Relaxed structures from a DFT study of a Si dangling bond (backed by three N) near the interface of Si3N4 on the polar faces of GaN

They can include metastable forms and reference structures, such as a clean host or a free molecule. Learned potentials proposed many of the starting structures, and made any amorphous part.

A reaction's end (Ga75H23N147Si50, net moment 1 μB), relaxed in r2SCAN:
295
Lattice="11.4786 0 0 -0.4415 11.4701 0 -0.2932 -0.2245 23.9293" pbc="T T T"
H 7.251 10.3 0.017
N 10.171 1.227 0.438
N 0.042 6.631 0.53
N 9.194 4.403 0.687
N 1.695 0.431 0.826
N 7 1.963 0.78
N 3.85 2.715 0.833
N 0.771 3.563 0.838
N 6.137 4.977 0.765
N 3.067 5.775 0.849
N 2.175 8.857 0.827
N 10.547 9.634 0.777
N 4.31 11.091 0.778
N 8.31 7.354 0.92
N 5.271 8.077 0.889
N 7.425 10.401 1.005
Ga 8.743 2.494 1.263
Ga 10.143 7.84 1.35
Ga 9.241 10.97 1.322
Ga 0.412 1.673 1.365
Ga 5.703 3.164 1.418
Ga 10.96 4.874 1.427
Ga 4.755 6.263 1.421
Ga 1.794 7.029 1.365
Ga 0.849 10.184 1.389
Ga 6.54 0.275 1.453
Ga 3.376 0.901 1.459
Ga 2.594 4.089 1.468
Ga 7.855 5.561 1.465
Ga 3.924 9.336 1.494
Ga 7.004 8.613 1.561
N 0.363 1.74 3.335
N 8.8 2.505 3.269
N 10.974 4.832 3.341
N 1.7 7.089 3.346
N 10.113 7.847 3.307
N 9.226 10.938 3.295
N 6.539 0.198 3.4
N 3.479 0.949 3.403
N 5.661 3.259 3.369
N 2.577 4.003 3.405
N 7.88 5.551 3.379
N 4.82 6.317 3.384
N 3.916 9.365 3.409
N 0.821 10.124 3.358
N 7.007 8.613 3.461
Ga 1.687 0.45 3.993
Ga 10.097 1.238 3.993
Ga 7.02 1.996 3.97
Ga 3.907 2.735 4.032
Ga 0.809 3.509 4.002
Ga 9.216 4.268 3.987
Ga 6.108 5.03 4.024
Ga 3.029 5.808 3.989
Ga -0.045 6.603 4.017
Ga 8.358 7.337 4.019
Ga 2.127 8.862 4.021
Ga 10.537 9.647 3.978
Ga 7.463 10.428 4.01
Ga 5.235 8.084 4.06
Ga 4.35 11.158 4.057
N 7.012 1.989 5.936
N 9.22 4.277 5.937
N 10.535 9.649 5.938
N 1.693 0.459 5.962
N 10.098 1.226 5.956
N 3.908 2.745 5.981
N 0.814 3.512 5.957
N 6.12 5.035 5.965
N 3.027 5.807 5.951
N -0.06 6.584 5.963
N 8.348 7.345 5.959
N 5.232 8.097 5.992
N 2.136 8.877 5.969
N 7.459 10.415 5.961
N 4.348 11.161 6
Ga 6.565 0.21 6.6
Ga 3.45 0.967 6.622
Ga 0.383 1.733 6.625
Ga 8.769 2.494 6.589
Ga 5.679 3.246 6.595
Ga 2.58 4.026 6.601
Ga 10.984 4.791 6.593
Ga 7.891 5.555 6.567
Ga 4.789 6.303 6.601
Ga 1.716 7.088 6.595
Ga 10.108 7.879 6.602
Ga 7.01 8.626 6.578
Ga 3.899 9.372 6.612
Ga 0.815 10.153 6.622
Ga 9.222 10.914 6.61
N 8.762 2.502 8.545
N 10.994 4.795 8.55
N 7.884 5.57 8.508
N 1.72 7.093 8.54
N 7.001 8.628 8.525
N 6.552 0.198 8.565
N 3.448 0.972 8.582
N 0.391 1.731 8.603
N 5.671 3.242 8.55
N 2.58 4.023 8.563
N 4.791 6.295 8.551
N 10.112 7.907 8.554
N 3.896 9.36 8.555
N 0.824 10.155 8.599
N 9.22 10.914 8.573
Ga 9.207 4.304 9.132
Ga -0.051 6.606 9.139
Ga 8.339 7.358 9.124
Ga 5.239 8.088 9.141
Ga 10.089 1.232 9.198
Ga 6.998 1.982 9.189
Ga 3.901 2.755 9.21
Ga 0.833 3.517 9.238
Ga 6.133 5.024 9.154
Ga 3.016 5.805 9.194
Ga 2.138 8.863 9.223
Ga 7.45 10.399 9.182
Ga 4.323 11.145 9.167
Ga 1.709 0.45 9.286
Ga 10.552 9.682 9.279
N 8.348 7.38 11.047
N 10.064 1.25 11.145
N 9.197 4.344 11.065
N 6.145 4.995 11.11
N 3.008 5.805 11.145
N -0.056 6.639 11.065
N 5.251 8.054 11.086
N 4.279 11.099 11.112
N 6.997 1.962 11.165
N 3.901 2.763 11.177
N 0.825 3.531 11.242
N 2.152 8.836 11.188
N 7.438 10.393 11.155
N 1.728 0.44 11.297
N 10.564 9.746 11.321
Ga 10.962 4.872 11.647
Ga 6.487 0.151 11.702
Ga 8.773 2.568 11.706
Ga 7.872 5.627 11.716
Ga 4.798 6.257 11.695
Ga 10.097 7.906 11.728
Ga 7.004 8.594 11.705
Ga 3.936 9.288 11.748
Ga 3.509 0.974 11.833
Ga 5.677 3.229 11.767
Ga 1.68 7.054 11.813
Ga 0.348 1.72 11.859
Ga 2.596 4.055 11.904
Ga 9.136 10.999 11.857
Ga 0.931 10.107 12.009
H 0.182 1.547 13.399
N 6.081 -0.069 13.526
H 3.959 1.189 13.494
N 8.932 2.956 13.574
N 10.791 5.203 13.593
N 8.078 5.776 13.649
N 5.002 6.1 13.603
N 10 7.823 13.636
N 6.984 8.278 13.607
N 1.407 7.119 13.746
N 5.567 3.152 13.838
N 2.932 4.263 13.784
N 4.064 8.672 13.768
N 8.998 -0.001 13.95
H -0.017 4.535 14.001
N 1.574 9.805 13.974
H 6.536 3.377 14.084
Si 9.153 4.574 14.082
Si 8.407 7.419 14.146
H 4.271 9.618 14.126
Si 5.495 7.602 14.188
Si 4.541 4.632 14.318
Si -0.213 6.838 14.259
H 0.413 2.649 14.433
Si 5.475 1.283 14.482
Si 2.386 8.328 14.486
H 9.294 10.961 14.486
Si 6.925 11.183 14.607
Si 8.789 1.701 14.711
N 0.53 3.378 15.148
N 7.188 1.373 15.238
Si 2.153 3.885 15.242
Si 0.872 10.577 15.251
N 1.48 0.786 15.496
N 10.648 10.616 15.691
N 3.326 2.695 15.817
N 9.206 4.361 15.773
N 4.613 0.417 15.9
N 10.052 1.827 15.927
N 5.712 7.61 15.927
N 8.469 7.845 15.87
N 6.561 10.17 15.915
N -0.385 6.784 16.016
N 4.68 4.79 16.059
Si 10.605 3.438 16.177
N 2.8 8.02 16.184
Si -0.141 0.786 16.275
Si 2.982 1.136 16.27
H 9.273 5.226 16.296
N 1.946 5.238 16.377
Si 7.046 8.614 16.425
Si 4.489 3.284 16.935
H 7.392 4.882 16.929
H 6.415 6.211 16.906
Si 9.824 7.595 16.901
Si 4.367 7.92 16.905
N 1.287 10.022 16.9
Si 5.249 10.857 16.908
H 6.383 2.021 17.009
Si 0.51 5.744 17.146
Si 3.434 5.367 17.185
Si -0.361 10.192 17.31
N 6.885 5.535 17.543
N 4.249 9.557 17.535
N 11.089 4.193 17.613
Si 2.506 9.159 17.605
N 5.69 2.357 17.688
N 2.575 1.33 17.921
N -0.149 0.305 18.005
H 6.145 4.988 17.99
N 10.313 8.906 17.955
N 9.449 6.426 18.095
N 4.104 6.654 18.088
N 7.09 8.751 18.142
N 6.849 0.11 18.159
N 3.486 3.972 18.171
H 2.042 0.588 18.349
N 0.646 6.746 18.576
H 8.773 2.141 18.664
Si 2.673 2.704 18.93
Si 8.052 5.952 18.861
Si 7.372 10.357 18.874
Si 5.903 1.263 19.135
N 9.675 2.19 19.132
Si 10.138 3.855 19.08
N 2.122 8.841 19.339
Si 10.376 0.665 19.431
N 8.437 4.407 19.422
Si 10.628 6.513 19.388
N 8.979 10.658 19.507
Si 6.5 8.13 19.71
Si 10.112 9.286 19.656
Si 4.29 6.264 19.831
N 4.978 -0.085 19.939
Si 1.634 7.259 19.944
N 1.317 3.013 19.973
N 3.85 2.276 20.084
N 5.452 4.879 20.123
N 10.99 4.975 20.075
N 7.491 6.845 20.204
N 6.424 2.454 20.348
N 2.594 5.847 20.275
N 9.903 7.754 20.319
N 4.901 7.909 20.268
N 6.643 9.748 20.309
N 2.151 0.31 20.506
Si 7.165 3.988 20.48
Si 1.168 4.64 20.634
N -0.021 9.875 20.602
Si 1.727 10.055 20.589
Si 4.915 3.355 20.737
Si 3.786 0.726 20.793
Si 4.78 9.733 20.805
N 11.001 0.916 21.139
Si 1.138 1.582 21.065
H -0.379 10.687 21.124
N 0.717 7.349 21.542
Si 8.706 7.351 21.476
H 0.187 8.22 21.512
N 3.143 9.868 21.677
Si 7.26 10.087 21.915
N 8.373 0.269 22.15
N 7.374 4.278 22.193
N 0.797 4.82 22.331
N 9.556 6.007 22.347
N 8.189 8.72 22.298
N 4.528 3.628 22.39
N 5.533 10.14 22.396
H 7.584 0.795 22.55
N 4.092 0.934 22.462
Si 9.817 1.242 22.518
N 1.69 2.294 22.536
N 10.136 3.025 22.513
H 5.514 6.096 22.54
Si -0.147 6.227 22.655
Si 8.986 4.379 22.853
Si 3.441 2.398 23.048
Si 5.792 4.706 22.957
Si 4.058 10.823 22.966
Si 0.394 3.342 23.052
H 1.941 8.633 23.735
H 10.196 9.401 23.685
H 7.956 7.282 23.84
H 5.014 7.904 23.798

A reaction's end (Ga75H23N147Si50, net moment 1 μB), relaxed in r2SCAN under constraints:
295
Lattice="11.4786 0 0 -0.4415 11.4701 0 -0.2932 -0.2245 23.9293" pbc="T T T"
H 7.24 10.306 0.026
N 10.173 1.226 0.448
N 0.043 6.623 0.542
N 9.2 4.397 0.694
N 1.697 0.427 0.84
N 7.006 1.959 0.797
N 3.852 2.708 0.842
N 0.776 3.558 0.84
N 6.141 4.974 0.773
N 2.178 8.852 0.83
N 10.549 9.63 0.78
N 4.315 11.085 0.788
N 3.069 5.772 0.864
N 8.315 7.349 0.925
N 5.275 8.073 0.895
N 7.428 10.4 1.013
Ga 8.75 2.493 1.255
Ga 10.145 7.835 1.345
Ga 9.243 10.967 1.316
Ga 0.415 1.673 1.362
Ga 5.704 3.164 1.412
Ga 10.966 4.869 1.421
Ga 4.763 6.258 1.417
Ga 1.795 7.025 1.362
Ga 0.852 10.178 1.384
Ga 6.539 0.269 1.453
Ga 3.383 0.895 1.456
Ga 2.596 4.081 1.464
Ga 7.858 5.555 1.46
Ga 3.927 9.332 1.494
Ga 7.01 8.609 1.557
N 0.365 1.739 3.337
N 8.806 2.502 3.27
N 10.978 4.83 3.34
N 1.701 7.088 3.348
N 10.115 7.845 3.307
N 9.229 10.936 3.295
N 6.542 0.196 3.403
N 3.482 0.946 3.405
N 5.664 3.258 3.37
N 2.58 4 3.406
N 7.885 5.548 3.379
N 4.824 6.316 3.385
N 3.918 9.362 3.412
N 0.823 10.121 3.358
N 7.012 8.611 3.461
Ga 1.69 0.448 3.987
Ga 10.1 1.235 3.991
Ga 7.023 1.995 3.961
Ga 3.91 2.732 4.027
Ga 0.812 3.507 3.997
Ga 9.22 4.266 3.981
Ga 6.111 5.029 4.018
Ga 3.033 5.806 3.981
Ga -0.043 6.601 4.013
Ga 8.361 7.334 4.014
Ga 2.129 8.861 4.018
Ga 10.539 9.645 3.973
Ga 7.465 10.426 4.005
Ga 5.239 8.082 4.056
Ga 4.352 11.156 4.055
N 7.016 1.989 5.93
N 9.222 4.276 5.931
N 3.028 5.807 5.944
N 10.535 9.649 5.933
N 1.694 0.458 5.958
N 10.099 1.225 5.954
N 3.909 2.744 5.975
N 0.815 3.511 5.951
N 6.122 5.035 5.959
N -0.06 6.585 5.959
N 8.351 7.346 5.954
N 5.234 8.098 5.989
N 2.136 8.878 5.966
N 7.462 10.416 5.956
N 4.35 11.162 5.997
Ga 6.567 0.211 6.597
Ga 3.452 0.967 6.618
Ga 0.386 1.732 6.621
Ga 8.771 2.495 6.585
Ga 5.681 3.245 6.588
Ga 2.583 4.025 6.595
Ga 10.986 4.791 6.588
Ga 7.892 5.555 6.56
Ga 4.791 6.302 6.595
Ga 1.718 7.088 6.589
Ga 10.11 7.88 6.599
Ga 7.013 8.627 6.573
Ga 3.9 9.374 6.607
Ga 0.815 10.153 6.618
Ga 9.223 10.913 6.608
N 8.765 2.503 8.537
N 5.673 3.242 8.538
N 10.996 4.796 8.539
N 7.888 5.571 8.496
N 4.794 6.295 8.541
N 1.72 7.096 8.529
N 10.115 7.91 8.549
N 7.005 8.633 8.516
N 3.895 9.364 8.545
N 6.554 0.201 8.558
N 3.45 0.972 8.571
N 0.393 1.73 8.592
N 2.58 4.023 8.551
N 0.821 10.154 8.59
N 9.221 10.915 8.568
Ga 9.21 4.306 9.129
Ga 6.136 5.023 9.148
Ga -0.049 6.606 9.136
Ga 8.341 7.359 9.119
Ga 5.24 8.093 9.129
Ga 10.091 1.233 9.195
Ga 6.999 1.986 9.187
Ga 3.903 2.756 9.208
Ga 0.834 3.518 9.232
Ga 3.015 5.806 9.186
Ga 2.138 8.865 9.219
Ga 7.45 10.404 9.184
Ga 4.323 11.148 9.17
Ga 1.713 0.448 9.281
Ga 10.551 9.685 9.283
N 8.351 7.382 11.035
N 10.066 1.25 11.135
N 9.201 4.349 11.054
N 6.148 4.996 11.096
N 3.004 5.808 11.128
N -0.055 6.641 11.056
N 5.251 8.066 11.063
N 4.282 11.105 11.106
N 6.997 1.973 11.154
N 3.9 2.766 11.161
N 0.822 3.529 11.224
N 2.148 8.84 11.175
N 7.436 10.404 11.151
N 1.724 0.436 11.265
N 10.559 9.751 11.317
Ga 6.482 0.166 11.708
Ga 8.777 2.572 11.701
Ga 10.965 4.873 11.652
Ga 7.873 5.63 11.718
Ga 4.8 6.269 11.668
Ga 10.098 7.904 11.73
Ga 7.005 8.597 11.694
Ga 3.934 9.296 11.742
Ga 5.67 3.233 11.771
Ga 1.68 7.057 11.813
Ga 3.498 0.976 11.855
Ga 0.354 1.717 11.85
Ga 2.593 4.055 11.898
Ga 9.13 11.008 11.869
Ga 0.934 10.112 12.01
H 3.794 1.142 13.44
H 0.216 1.519 13.387
N 6.107 0.007 13.537
N 8.957 2.956 13.554
N 10.809 5.2 13.587
N 8.087 5.777 13.642
N 5.002 6.133 13.556
N 10.003 7.821 13.628
N 6.991 8.289 13.584
N 1.406 7.135 13.737
N 4.057 8.704 13.732
N 2.912 4.274 13.766
N 9.023 0.004 13.937
N 5.564 3.17 13.85
H 0 4.534 14.008
N 1.571 9.825 13.957
H 6.53 3.428 14.085
Si 9.166 4.576 14.084
Si 8.406 7.426 14.144
H 4.256 9.641 14.117
Si 5.489 7.633 14.169
Si 4.503 4.691 14.299
Si -0.211 6.838 14.267
H 0.458 2.643 14.457
Si 2.384 8.345 14.476
H 9.321 10.976 14.485
Si 5.578 1.34 14.557
Si 6.955 11.191 14.616
Si 8.832 1.722 14.718
N 0.567 3.376 15.162
N 7.243 1.39 15.275
Si 2.195 3.894 15.269
Si 0.911 10.607 15.257
N 1.541 0.812 15.52
N 9.23 4.327 15.75
N 10.683 10.646 15.674
N 3.43 2.751 15.847
N 4.654 0.427 15.878
N 10.096 1.825 15.918
N 5.685 7.679 15.88
N 8.466 7.848 15.859
N 6.599 10.185 15.925
N 4.551 4.941 15.996
N -0.397 6.784 16.015
Si 10.629 3.442 16.18
N 2.798 8.034 16.166
Si -0.092 0.802 16.285
Si 3.051 1.194 16.286
H 9.107 5.113 16.372
N 1.9 5.232 16.404
Si 7.04 8.601 16.436
H 7.057 5.937 16.643
Si 9.804 7.575 16.907
Si 4.365 7.926 16.884
N 1.292 10.018 16.896
Si 5.275 10.859 16.919
Si 4.643 3.406 16.965
H 6.311 1.901 17.113
H 6.213 3.982 17.134
Si 3.382 5.403 17.192
Si 0.47 5.739 17.162
Si -0.36 10.185 17.293
N 4.25 9.571 17.528
N 11.073 4.185 17.63
N 6.838 5.747 17.607
Si 2.514 9.166 17.608
N 5.542 2.14 17.745
H 5.853 5.887 17.746
N 2.594 1.356 17.926
N 10.305 8.906 17.943
N -0.131 0.298 18.009
N 9.438 6.408 18.1
N 4.058 6.688 18.099
N 7.097 8.759 18.149
N 6.874 0.085 18.196
N 3.547 4.016 18.189
H 1.966 0.656 18.293
N 0.626 6.746 18.587
H 8.78 2.125 18.66
Si 7.997 5.916 18.82
Si 2.72 2.731 18.924
Si 7.394 10.334 18.895
N 9.675 2.175 19.139
Si 10.117 3.849 19.095
Si 5.921 1.197 19.203
N 2.126 8.838 19.344
Si 10.385 0.656 19.431
Si 10.602 6.496 19.389
N 8.447 4.4 19.451
N 8.998 10.647 19.523
Si 6.522 8.099 19.706
Si 10.129 9.276 19.653
Si 4.284 6.256 19.837
Si 1.623 7.257 19.945
N 4.992 -0.115 19.992
N 1.342 3.018 19.966
N 3.841 2.277 20.123
N 10.99 4.966 20.087
N 5.45 4.885 20.176
N 7.514 6.827 20.224
N 2.585 5.848 20.283
N 9.915 7.75 20.326
N 4.914 7.896 20.275
N 6.66 9.72 20.329
N 6.425 2.451 20.362
N 2.161 0.298 20.516
Si 7.159 3.998 20.476
Si 1.17 4.639 20.629
N -0.01 9.868 20.608
Si 1.736 10.045 20.597
Si 3.788 0.722 20.806
Si 4.92 3.352 20.755
Si 4.794 9.695 20.827
N 11.014 0.919 21.144
Si 1.156 1.585 21.053
H -0.37 10.683 21.123
Si 8.704 7.339 21.468
H 0.183 8.217 21.529
N 0.722 7.351 21.565
N 3.148 9.841 21.7
Si 7.277 10.059 21.927
N 8.386 0.253 22.16
N 7.375 4.274 22.205
N 0.804 4.815 22.337
N 8.211 8.703 22.328
N 4.536 3.617 22.415
N 9.563 6 22.36
N 5.546 10.114 22.422
H 7.592 0.783 22.542
N 4.094 0.919 22.481
Si 9.824 1.24 22.505
N 1.694 2.286 22.541
N 10.139 3.018 22.523
H 5.511 6.104 22.569
Si -0.145 6.219 22.65
Si 8.987 4.377 22.848
Si 0.4 3.337 23.048
Si 5.797 4.707 22.954
Si 4.064 10.806 22.968
Si 3.445 2.389 23.05
H 1.947 8.628 23.737
H 10.186 9.39 23.688
H 7.966 7.286 23.844
H 5.02 7.905 23.804
